Relaxed structures from a DFT study of these cases:
- an O vacancy near the interface of amorphous Al2O3 on amorphous InGaZn4O7
- an O vacancy with added 2 F near the interface of amorphous Al2O3 on amorphous InGaZn4O7

They can include metastable forms and reference structures, such as a clean host or a free molecule. Learned potentials proposed many of the starting structures, and made any amorphous part.

A periodic cell (Al52F2Ga11In11O154Zn44, charge +1, net moment 1 μB), relaxed in r2SCAN:
274
Lattice="11 0 0 0 11 0 0 0 25.5228" pbc="T T T"
O 2.2 0.318 0.04
Zn 3.591 4.395 0.049
Al 3.638 1.353 0.066
Zn 0.572 1.328 0.199
O 5.539 3.898 0.176
O 8.574 7.756 0.19
Zn 2.296 6.953 0.345
Al 10.712 4.583 0.364
Zn 10.537 7.911 0.422
Zn 5.103 8.653 0.38
Ga 6.662 0.51 0.512
O 7.009 9.736 0.595
In 7.564 5.82 0.664
O 3.221 8.836 0.792
Zn 8.631 2.323 1.43
O 3.005 5.601 1.45
O 6.022 7.206 1.444
O 3.967 1.877 1.726
O 10.434 1.562 1.838
O 6.883 1.369 2.129
O 7.761 3.994 2.078
O 0.872 7.613 2.095
In 7.753 8.458 2.129
O 10.865 4.48 2.158
In 5.71 3.196 2.274
Zn 4.474 6.519 2.383
Zn 1.363 5.719 2.575
O 8.711 6.617 2.599
Zn 2.365 8.89 2.612
Zn 10.706 10.899 2.786
O 9.54 9.365 2.981
Ga 3.05 0.95 3.053
O 1.67 10.672 3.059
Zn 0.331 2.781 3.17
O 4.873 4.872 3.332
Zn 10.473 7.662 3.507
In 8.938 4.822 3.649
O 3.798 7.905 3.627
O 6.957 9.59 3.674
Zn 6.315 0.612 3.845
O 2.153 2.419 3.82
O 4.399 10.976 3.836
O 5.483 2.492 4.392
Zn 5.26 8.956 4.434
O 1.946 5.471 4.452
In 3.416 3.848 4.648
Ga 8.659 10.007 4.623
O 10.184 3.363 4.715
O 10.286 0.166 4.799
Zn 5.723 5.764 4.84
O 0.931 8.377 4.843
O 9.942 6.316 5.067
Zn 2.612 7.305 5.077
Zn 1.058 10.333 5.135
O 7.548 5.02 5.28
O 7.677 0.437 5.375
O 6.336 7.39 5.592
Zn 4.298 0.537 5.705
In 0.369 4.827 5.745
Zn 9.417 1.576 5.902
Ga 8.114 6.856 5.928
O 8.899 8.649 5.856
O 4.631 4.654 6.092
O 2.44 0.237 6.183
In 6.437 3.246 6.159
O 5.066 9.766 6.201
In 10.76 7.957 6.575
O 1.812 3.576 6.653
O 3.276 7.738 6.844
Zn 6.646 10.784 6.914
Zn 1.495 1.647 6.99
O 5.403 1.451 7.067
O 8.173 2.469 7.133
Zn 5.341 8.167 7.254
O 0.565 6.17 7.429
Zn 2.788 9.606 7.416
O 0.775 9.471 7.498
O 10.678 1.486 7.568
O 8.678 6.84 7.757
Zn 4.646 5.096 7.97
O 6.224 4.027 8.204
Zn 2.333 6.791 8.212
O 6.701 9.556 8.422
Zn 9.671 2.861 8.527
Ga 1.943 3.826 8.511
O 5.563 6.739 8.524
Zn 4.197 1.183 8.571
Zn 0.001 10.838 8.595
Zn 6.929 2.31 8.76
O 2.523 2.105 8.871
Zn 7.263 5.602 8.851
Zn 10.2 5.709 8.896
O 3.835 10.292 8.929
O 3.086 5.114 9.117
In 8.316 8.461 9.156
O 8.756 4.452 9.338
O 0.356 3.999 9.396
O 9.463 10.123 9.65
O 2.354 7.711 9.851
O 5.63 1.392 9.951
O 8.505 2.01 10.028
Zn 5.653 10.228 10.064
O 10.375 7.127 10.219
O 1.125 10.962 10.209
O 7.464 7.044 10.448
Zn 5.444 7.288 10.365
In 2.801 9.608 10.682
Ga 8.515 0.351 10.798
In 2.074 1.693 10.953
Ga 1.024 7.259 11
Ga 8.351 3.627 11.077
Zn 3.404 5.097 11.201
O 4.727 8.847 11.249
O 6.533 3.903 11.296
Zn 0.312 4.391 11.348
Zn 10.748 9.976 11.338
O 7.125 10.349 11.335
Ga 5.322 2.488 11.392
O 3.617 3.179 11.49
Zn 8.962 6.931 11.723
O 9.5 4.908 11.833
O 3.371 0.302 11.854
O 4.87 6.144 11.917
O 1.622 5.759 12.001
O 1.139 8.802 11.996
O 9.754 0.401 12.138
O 0.657 2.662 12.144
Zn 6.49 5.395 12.597
O 9.335 8.641 12.603
O 8.359 2.545 12.831
Zn 4.689 7.847 12.972
Zn 7.669 9.523 12.994
O 5.502 1.637 13.145
Ga 10.115 1.955 13.106
Al 4.007 0.512 13.452
Zn 10.961 8.625 13.63
O 7.89 6.201 13.661
Zn 9.535 5.224 13.782
O 2.955 7.5 13.838
Al 1.851 6.094 13.906
Ga 7.07 2.152 14.086
Zn 1.495 2.669 14.098
F 6.302 3.988 14.108
O 0.043 6.683 14.082
O 6.305 8.314 14.123
Zn 4.202 3.23 14.221
O 2.644 4.454 14.209
O 0.136 1.211 14.39
O 3.091 1.628 14.37
O 10.426 3.68 14.355
O 4.191 9.956 14.353
O 7.164 10.702 14.539
O 1.222 9.591 14.804
Al 2.827 8.863 14.936
Al 7.451 7.237 15.06
Al 5.782 9.749 15.257
Al 0.349 10.963 15.526
O 7.88 1.865 15.723
O 1.592 6.092 15.814
Al 8.15 0.148 15.932
Al 10.93 6.776 15.93
O 9.035 7.688 15.881
O 9.696 10.322 15.884
O 5.035 3.062 15.981
Al 10.662 3.721 16.075
Al 2.589 4.657 16.097
O 4.202 5.543 16.141
O 1.412 3.266 16.215
O 6.586 6.327 16.285
O 5.361 0.066 16.548
Al 5.799 4.671 16.547
O 10.076 5.36 16.573
O 3.162 8.342 16.588
O 6.521 8.881 16.671
O 0.895 0.542 17.012
O 7.494 4.101 17.039
O 0.274 8.193 17.03
Al 9.667 8.934 16.993
Al 4.943 1.706 17.087
O 9.862 2.822 17.282
Al 1.631 1.997 17.484
Al 8.003 2.429 17.549
Al 3.523 6.577 17.498
O 7.817 0.028 17.689
Al 8.652 5.256 17.661
Al 6.465 7.468 17.845
Al 1.85 8.651 17.809
O 3.328 1.546 17.853
O 2.786 4.834 17.889
Al 6.171 10.242 17.983
O 6.276 2.135 18.23
F 5.187 4.308 18.222
O 4.981 6.733 18.529
O 7.804 6.529 18.551
O 2.359 7.227 18.644
O 9.472 9.417 18.687
O 2.184 10.05 18.794
O 1.128 2.903 18.916
O 8.832 1.884 19.146
Al 10.243 3.03 19.15
O 6.136 8.845 19.095
Al 3.321 0.351 19.203
O 9.258 4.561 19.205
O 5.067 0.066 19.286
Al 8.99 0.137 19.279
Al 2.495 4.167 19.524
Al 5.732 3.177 19.588
O 3.909 3.08 20.09
O 1.131 5.289 20.099
Al 5.231 5.933 20.116
Al 9.996 8.508 20.095
O 6.527 4.715 20.209
Al 8.196 5.591 20.234
O 0.723 8.411 20.171
O 10.694 0.24 20.267
Al 2.018 6.968 20.354
Al 1.198 10.139 20.421
O 9.293 7.016 20.489
Al 5.082 8.664 20.548
O 3.586 5.567 20.62
O 7.766 10.813 20.56
O 2.47 0.41 20.767
Al 6.107 0.371 20.795
O 5.922 2.096 21.046
O 10.589 2.995 20.976
O 3.337 8.35 20.969
O 5.875 7.185 21.206
Al 0.57 4.362 21.46
O 5.337 10.01 21.646
Al 10.782 1.397 21.705
O 9.53 9.205 21.672
Al 4.333 2.626 21.805
O 2.186 3.786 22.064
O 8.422 5.56 22.092
O 1.854 6.649 22.151
Al 9.042 7.303 22.227
Al 8.394 10.492 22.245
O 0.963 10.093 22.359
O 9.261 1.12 22.545
Al 3.302 5.329 22.512
Al 2.393 0.326 22.564
O 4.006 1.156 22.745
Al 3.004 8.081 22.748
O 4.734 4.077 22.807
O 6.856 0.346 23.024
O 1.112 1.609 22.962
O 10.808 4.815 23.004
O 7.646 7.948 23.032
Al 5.987 7.232 23.092
O 4.227 6.828 23.161
O 10.461 7.509 23.296
O 7.577 3.381 23.421
Al 8.985 4.574 23.389
Al 10.627 9.333 23.379
Al 5.1 10.595 23.374
O 3.276 9.867 23.489
Al 7.932 1.665 23.573
Al 0.841 6.366 23.672
Al 1.677 3.262 23.786
O 8.972 9.957 23.919
Al 6.055 4.22 23.997
O 2.311 5.102 24.111
O 5.763 8.883 24.099
O 6.541 5.886 24.222
O 1.964 7.88 24.23
Al 7.712 8.898 24.573
O 3.053 2.735 24.769
Al 2.142 9.581 25.017
O 5.064 0.425 25.094
O 0.425 3.162 25.125
O 0.317 9.557 25.092
O 9.094 4.729 25.168
O 8.049 1.48 25.3
O 0.369 6.152 25.443

A periodic cell (Al52F2Ga11In11O154Zn44, charge +1, net moment 1 μB), relaxed in r2SCAN:
274
Lattice="11 0 0 0 11 0 0 0 25.5228" pbc="T T T"
O 2.186 0.326 0
Al 3.629 1.352 0.058
Zn 3.57 4.393 0.051
Zn 0.564 1.331 0.223
O 5.529 3.909 0.171
O 8.564 7.745 0.172
Al 10.697 4.573 0.354
Zn 2.244 6.99 0.402
Zn 10.519 7.904 0.43
Zn 5.096 8.64 0.397
Ga 6.648 0.501 0.521
O 7.004 9.729 0.588
In 7.565 5.811 0.671
O 3.214 8.851 0.793
Zn 8.62 2.311 1.426
O 2.993 5.601 1.438
O 6.021 7.196 1.435
O 3.954 1.887 1.711
O 10.424 1.562 1.839
O 6.873 1.376 2.123
O 7.761 3.99 2.07
O 10.859 4.471 2.144
O 0.883 7.607 2.077
In 7.755 8.452 2.129
In 5.702 3.201 2.277
Zn 4.462 6.523 2.379
Zn 1.358 5.698 2.583
O 8.715 6.606 2.568
Zn 2.361 8.913 2.634
Zn 10.723 10.902 2.81
O 9.546 9.367 2.963
O 1.676 10.692 3.043
Ga 3.052 0.963 3.061
Zn 0.337 2.779 3.173
O 4.872 4.881 3.318
Zn 10.489 7.681 3.509
In 8.951 4.822 3.641
O 3.801 7.919 3.611
O 6.962 9.6 3.649
O 2.163 2.441 3.816
O 4.411 10.992 3.82
Zn 6.322 0.632 3.852
O 5.474 2.518 4.397
O 1.955 5.471 4.448
Zn 5.258 8.99 4.415
Ga 8.654 10.023 4.61
O 10.204 3.375 4.712
In 3.436 3.853 4.666
O 10.289 0.174 4.798
Zn 5.745 5.769 4.813
O 0.932 8.386 4.823
O 9.96 6.32 5.044
Zn 2.61 7.31 5.059
Zn 1.032 10.334 5.222
O 7.567 5.027 5.271
O 7.677 0.455 5.351
O 6.365 7.404 5.531
Zn 4.323 0.568 5.695
In 0.382 4.835 5.75
O 8.916 8.659 5.83
Zn 9.433 1.598 5.899
Ga 8.131 6.869 5.905
O 4.655 4.688 6.09
O 2.466 0.279 6.172
In 6.455 3.27 6.178
O 5.081 9.79 6.191
In 10.768 7.955 6.573
O 1.843 3.602 6.664
O 3.268 7.755 6.813
Zn 6.66 10.822 6.907
Zn 1.528 1.679 6.998
O 5.42 1.489 7.062
O 8.2 2.495 7.128
Zn 5.34 8.159 7.175
O 0.585 6.178 7.433
O 0.791 9.526 7.41
Zn 2.848 9.636 7.391
O 10.718 1.519 7.578
O 8.741 6.87 7.729
Zn 4.689 5.146 7.969
O 6.244 4.056 8.226
Zn 2.358 6.817 8.199
Zn 9.686 2.891 8.517
Ga 1.968 3.863 8.521
O 5.624 6.796 8.477
O 6.774 9.686 8.451
Zn 4.227 1.222 8.568
Zn 0.052 10.86 8.586
Zn 6.961 2.338 8.764
O 2.571 2.161 8.916
Zn 7.305 5.634 8.853
Zn 10.235 5.722 8.927
O 3.871 10.336 8.905
O 3.122 5.149 9.114
In 8.34 8.509 9.09
O 0.398 4.027 9.431
O 8.784 4.474 9.359
O 9.534 10.117 9.65
O 2.393 7.764 9.824
O 5.646 1.447 9.968
O 8.548 2.029 10.016
Zn 5.731 10.316 10.074
O 1.192 10.968 10.19
O 10.448 7.112 10.27
Zn 5.508 7.408 10.287
O 7.529 7.113 10.412
In 2.869 9.654 10.663
Ga 8.611 0.378 10.801
In 2.102 1.717 10.967
Ga 1.11 7.27 11.005
Ga 8.392 3.619 11.097
Zn 3.486 5.134 11.156
O 4.792 8.941 11.239
Zn 10.822 9.909 11.296
Ga 5.38 2.506 11.433
O 6.593 3.915 11.413
Zn 0.356 4.415 11.383
O 7.184 10.462 11.381
O 3.682 3.232 11.627
Zn 8.993 6.96 11.721
O 4.92 6.252 11.763
O 3.406 0.352 11.876
O 9.538 4.879 11.868
O 1.7 5.778 12.011
O 1.23 8.797 12.03
O 9.91 0.379 12.079
O 0.704 2.675 12.18
Zn 6.478 5.462 12.604
O 9.405 8.665 12.637
O 8.391 2.368 12.786
Zn 4.737 7.879 12.916
Zn 7.742 9.583 12.98
Ga 10.158 1.907 13.091
O 5.534 1.703 13.203
Al 4.026 0.562 13.479
O 7.955 6.317 13.567
Zn 0.029 8.613 13.646
Zn 9.483 5.184 13.806
Al 1.917 6.117 13.889
O 3.052 7.497 13.892
Zn 4.154 3.285 14.032
Ga 7.177 2.012 14.145
Zn 1.475 2.653 14.126
F 5.214 5.057 14.141
O 6.373 8.427 14.07
O 0.168 6.668 14.169
O 2.528 4.462 14.274
O 0.128 1.2 14.438
O 3.095 1.662 14.403
O 10.39 3.66 14.38
O 4.215 9.999 14.369
F 7.197 3.93 14.509
O 7.208 10.811 14.566
O 1.259 9.589 14.859
Al 7.529 7.339 14.976
Al 2.879 8.883 14.961
Al 5.816 9.808 15.238
Al 0.355 10.952 15.573
O 5.146 3.033 15.807
O 7.938 1.838 15.858
Al 6.071 4.64 15.878
O 9.074 7.701 15.881
O 1.748 6.155 16.009
Al 0.047 6.768 15.989
O 9.7 10.324 15.96
Al 8.154 0.134 16.053
Al 10.63 3.707 16.087
Al 2.556 4.588 16.111
O 6.593 6.385 16.111
O 1.369 3.253 16.265
O 4.242 5.373 16.261
O 5.365 0.103 16.564
O 10.127 5.375 16.59
O 3.222 8.352 16.618
O 6.528 8.906 16.644
Al 4.939 1.776 17.01
O 7.468 4.196 17.046
Al 9.692 8.91 17.023
O 0.888 0.539 17.065
O 0.31 8.2 17.08
O 9.854 2.865 17.343
Al 1.628 1.992 17.527
Al 3.469 6.555 17.458
Al 7.977 2.534 17.564
Al 8.667 5.314 17.642
Al 6.41 7.41 17.737
O 3.347 1.573 17.84
Al 1.895 8.657 17.839
O 7.752 10.996 17.787
O 2.958 4.709 17.887
Al 6.112 10.226 17.997
O 6.183 2.337 18.194
O 5.001 6.527 18.424
O 7.8 6.592 18.503
O 2.386 7.206 18.657
O 9.475 9.43 18.7
O 2.248 10.059 18.808
O 1.151 2.913 18.959
O 5.926 8.776 19.016
Al 3.363 0.384 19.208
O 8.761 1.912 19.166
Al 10.213 3.051 19.167
O 9.233 4.595 19.197
O 5.116 0.129 19.33
Al 8.945 0.146 19.285
Al 2.526 4.156 19.564
Al 5.784 3.087 19.715
O 3.979 3.087 20.085
O 6.474 4.697 20.055
O 1.135 5.29 20.075
Al 5.2 5.926 20.08
O 0.736 8.43 20.143
Al 10.008 8.528 20.098
Al 8.172 5.64 20.19
O 10.688 0.263 20.259
Al 2.002 6.97 20.359
Al 1.207 10.165 20.407
O 9.286 7.038 20.475
O 3.573 5.551 20.614
Al 5.033 8.641 20.555
O 7.759 10.768 20.583
O 2.477 0.439 20.763
Al 6.117 0.335 20.887
O 10.56 3.01 20.977
O 3.308 8.328 20.979
O 5.945 2.068 21.146
O 5.867 7.158 21.171
Al 0.566 4.369 21.443
Al 10.763 1.407 21.701
O 9.557 9.207 21.681
O 5.308 9.964 21.665
Al 4.304 2.621 21.844
O 2.198 3.764 22.021
O 8.383 5.558 22.048
O 1.838 6.634 22.148
Al 9.034 7.303 22.216
O 0.968 10.09 22.346
Al 8.404 10.47 22.26
O 9.243 1.116 22.539
Al 3.295 5.326 22.512
Al 2.379 0.321 22.566
O 3.995 1.137 22.753
O 4.733 4.084 22.801
Al 2.987 8.069 22.76
O 1.1 1.614 22.942
O 6.839 0.319 23.003
O 10.79 4.816 22.978
O 7.632 7.968 22.997
O 4.224 6.819 23.142
Al 5.983 7.225 23.084
O 10.452 7.495 23.286
O 7.559 3.378 23.4
Al 8.961 4.579 23.36
Al 10.63 9.32 23.377
Al 5.079 10.555 23.398
O 3.266 9.848 23.49
Al 7.906 1.659 23.561
Al 0.834 6.353 23.677
Al 1.669 3.253 23.776
O 8.972 9.947 23.925
Al 6.049 4.224 24.002
O 2.289 5.077 24.083
O 5.753 8.86 24.106
O 6.553 5.886 24.2
O 1.958 7.86 24.237
Al 7.703 8.889 24.572
O 3.061 2.734 24.741
Al 2.134 9.577 25.02
O 5.052 0.41 25.094
O 0.422 3.157 25.114
O 9.082 4.722 25.141
O 0.313 9.54 25.084
O 8.02 1.476 25.286
O 0.352 6.142 25.436

A periodic cell (Al52F2Ga11In11O154Zn44), relaxed in r2SCAN:
274
Lattice="11 0 0 0 11 0 0 0 25.5228" pbc="T T T"
O 2.18 0.307 0.003
Zn 3.545 4.368 0.047
Al 3.619 1.339 0.054
Zn 0.554 1.308 0.215
O 5.499 3.867 0.175
O 8.568 7.744 0.188
Al 10.695 4.553 0.349
Zn 2.246 6.975 0.403
Zn 10.524 7.891 0.431
Zn 5.093 8.639 0.408
Ga 6.645 0.499 0.521
O 7.011 9.729 0.591
In 7.572 5.812 0.684
O 3.21 8.837 0.798
Zn 8.611 2.313 1.433
O 2.986 5.584 1.438
O 6.015 7.194 1.447
O 3.932 1.883 1.708
O 10.416 1.558 1.836
O 6.86 1.376 2.124
O 7.746 3.99 2.076
O 10.853 4.458 2.14
O 0.873 7.6 2.085
In 7.75 8.451 2.134
In 5.682 3.198 2.278
Zn 4.449 6.519 2.381
Zn 1.344 5.692 2.58
O 8.702 6.6 2.576
Zn 2.35 8.911 2.632
Zn 10.717 10.897 2.804
O 9.539 9.367 2.957
O 1.664 10.687 3.037
Ga 3.036 0.961 3.06
Zn 0.324 2.771 3.174
O 4.854 4.88 3.322
Zn 10.478 7.683 3.521
O 3.788 7.917 3.611
O 6.949 9.611 3.639
In 8.932 4.819 3.651
O 2.149 2.44 3.815
O 4.394 10.993 3.82
Zn 6.301 0.639 3.857
O 5.465 2.523 4.39
O 1.94 5.476 4.444
Zn 5.253 8.983 4.412
Ga 8.639 10.036 4.598
O 10.188 3.373 4.71
In 3.414 3.853 4.675
O 10.272 0.183 4.787
Zn 5.725 5.767 4.818
O 0.906 8.383 4.837
O 9.944 6.313 5.044
Zn 2.589 7.318 5.061
Zn 0.995 10.33 5.244
O 7.667 0.467 5.346
O 7.549 5.031 5.277
O 6.344 7.406 5.522
Zn 4.298 0.549 5.703
In 0.368 4.839 5.748
O 8.901 8.659 5.794
Zn 9.422 1.609 5.896
Ga 8.109 6.879 5.904
O 4.637 4.689 6.093
O 2.44 0.273 6.168
In 6.437 3.269 6.18
O 5.098 9.797 6.177
O 1.835 3.611 6.647
In 10.731 7.952 6.591
O 3.248 7.781 6.808
Zn 6.656 10.84 6.913
O 5.397 1.495 7.045
Zn 1.532 1.684 7.015
O 8.185 2.496 7.13
Zn 5.325 8.183 7.183
O 0.575 6.181 7.429
O 0.742 9.546 7.401
Zn 2.796 9.642 7.411
O 10.707 1.538 7.56
O 8.745 6.911 7.72
Zn 4.678 5.153 7.975
O 6.238 4.072 8.218
Zn 2.349 6.827 8.195
Zn 9.687 2.905 8.519
Ga 1.961 3.883 8.51
O 5.611 6.809 8.465
O 6.763 9.694 8.452
Zn 4.226 1.238 8.572
Zn 0.021 10.888 8.586
Zn 6.97 2.365 8.774
O 2.558 2.171 8.876
Zn 7.29 5.652 8.863
Zn 10.23 5.736 8.936
O 3.853 10.351 8.886
O 3.105 5.172 9.101
In 8.336 8.533 9.117
O 8.776 4.492 9.338
O 0.39 4.034 9.42
O 9.506 10.163 9.653
O 2.36 7.796 9.803
O 5.652 1.472 9.954
O 8.55 2.056 10.025
Zn 5.714 10.335 10.079
O 1.178 0.008 10.172
O 10.426 7.151 10.248
Zn 5.48 7.429 10.275
O 7.508 7.119 10.401
In 2.849 9.679 10.657
Ga 8.587 0.411 10.832
In 2.092 1.754 10.95
Ga 1.089 7.299 11.005
Ga 8.387 3.648 11.099
Zn 3.449 5.166 11.188
O 4.771 8.957 11.225
Zn 10.803 9.966 11.293
Ga 5.37 2.554 11.41
O 6.586 3.959 11.374
Zn 0.354 4.442 11.387
O 7.159 10.485 11.385
O 3.66 3.254 11.534
O 4.899 6.28 11.745
Zn 8.976 6.986 11.72
O 3.442 0.401 11.802
O 9.53 4.913 11.848
O 1.672 5.806 12.004
O 1.203 8.844 11.993
O 9.899 0.431 12.091
O 0.692 2.702 12.164
Zn 6.476 5.508 12.578
O 9.357 8.716 12.582
O 8.374 2.422 12.793
Zn 4.685 7.885 12.925
Zn 7.682 9.591 12.997
Ga 10.147 1.968 13.101
O 5.546 1.763 13.183
Al 4.052 0.603 13.415
O 7.951 6.354 13.55
Zn 10.966 8.653 13.613
Zn 9.491 5.24 13.798
O 2.969 7.562 13.845
Al 1.881 6.141 13.955
Zn 1.475 2.706 14.131
Zn 4.145 3.3 14.063
F 5.246 5 14.053
O 0.095 6.718 14.11
O 6.325 8.393 14.076
Ga 7.16 2.118 14.17
O 2.545 4.472 14.244
O 3.081 1.669 14.332
O 4.218 10.037 14.256
O 10.399 3.717 14.366
O 0.099 1.282 14.462
F 7.221 3.977 14.587
O 7.17 10.756 14.58
O 1.179 9.669 14.752
Al 2.817 8.997 14.868
Al 7.527 7.356 14.983
Al 5.745 9.778 15.239
Al 0.328 0.004 15.559
O 5.107 3.045 15.831
O 7.885 1.813 15.869
Al 5.941 4.72 15.92
O 1.633 6.101 15.899
Al 10.983 6.793 15.946
O 9.093 7.764 15.852
O 9.689 10.371 15.986
Al 8.1 0.104 16.055
Al 10.654 3.757 16.079
Al 2.623 4.639 16.122
O 4.242 5.5 16.209
O 6.696 6.376 16.161
O 1.39 3.287 16.264
O 3.222 8.688 16.505
O 5.346 0.094 16.553
O 10.057 5.404 16.562
O 6.472 8.87 16.649
O 0.9 0.561 17.047
Al 4.926 1.764 17.016
Al 9.742 8.939 17.018
O 7.381 4.183 17.113
O 0.345 8.196 17.058
O 9.832 2.902 17.308
Al 1.635 2.014 17.511
Al 7.958 2.541 17.552
Al 8.621 5.291 17.632
Al 3.655 6.187 17.723
Al 1.999 8.63 17.732
Al 6.45 7.379 17.767
O 7.722 10.92 17.795
O 3.339 1.555 17.854
O 2.908 4.585 17.981
Al 6.069 10.171 17.971
O 6.172 2.279 18.219
O 5.163 6.382 18.555
O 7.847 6.588 18.553
O 2.532 7.199 18.607
O 9.498 9.395 18.711
O 2.205 10.008 18.811
O 1.103 2.836 18.987
O 5.916 8.727 19.026
O 8.776 1.862 19.119
Al 10.206 3.018 19.143
Al 3.327 0.327 19.178
O 9.236 4.56 19.187
O 5.081 0.065 19.313
Al 8.932 0.099 19.267
Al 2.468 4.064 19.596
Al 5.785 3.048 19.727
O 3.981 3.057 20.131
O 1.135 5.284 20.075
Al 10.029 8.474 20.099
O 6.525 4.619 20.152
Al 8.214 5.601 20.202
Al 5.266 5.847 20.226
O 0.754 8.368 20.162
O 10.682 0.227 20.274
Al 2.031 6.953 20.328
Al 1.203 10.121 20.39
O 9.348 6.974 20.513
Al 5.042 8.598 20.57
O 7.755 10.745 20.584
O 3.596 5.538 20.654
Al 6.098 0.283 20.828
O 2.479 0.394 20.757
O 10.523 3.009 20.981
O 3.323 8.297 20.987
O 5.952 2.005 21.15
O 5.894 7.144 21.238
Al 0.522 4.382 21.436
Al 10.751 1.399 21.682
O 9.544 9.169 21.677
O 5.322 9.936 21.669
Al 4.336 2.573 21.858
O 2.151 3.762 22.009
O 8.366 5.545 22.074
O 1.839 6.619 22.147
Al 9.036 7.285 22.235
Al 8.406 10.453 22.258
O 0.978 10.04 22.351
O 9.237 1.102 22.536
Al 3.274 5.305 22.514
Al 2.374 0.285 22.553
O 3.991 1.103 22.766
O 4.726 4.05 22.812
Al 2.982 8.041 22.762
O 1.093 1.582 22.925
O 10.77 4.812 22.988
O 7.641 7.94 23.04
O 6.85 0.278 23.053
Al 5.982 7.212 23.129
O 4.218 6.793 23.171
O 10.451 7.481 23.309
O 7.548 3.355 23.415
Al 8.948 4.56 23.373
Al 10.637 9.299 23.378
Al 5.087 10.537 23.4
O 3.271 9.821 23.495
Al 7.906 1.634 23.57
Al 0.831 6.337 23.678
Al 1.65 3.226 23.755
O 8.99 9.934 23.924
Al 6.037 4.198 24.02
O 2.275 5.051 24.083
O 5.751 8.844 24.123
O 6.542 5.86 24.236
O 1.955 7.84 24.244
Al 7.715 8.892 24.582
O 3.038 2.711 24.73
Al 2.136 9.56 25.017
O 5.045 0.394 25.105
O 0.404 3.132 25.099
O 0.316 9.527 25.091
O 9.075 4.706 25.153
O 8.029 1.467 25.297
O 0.353 6.123 25.443
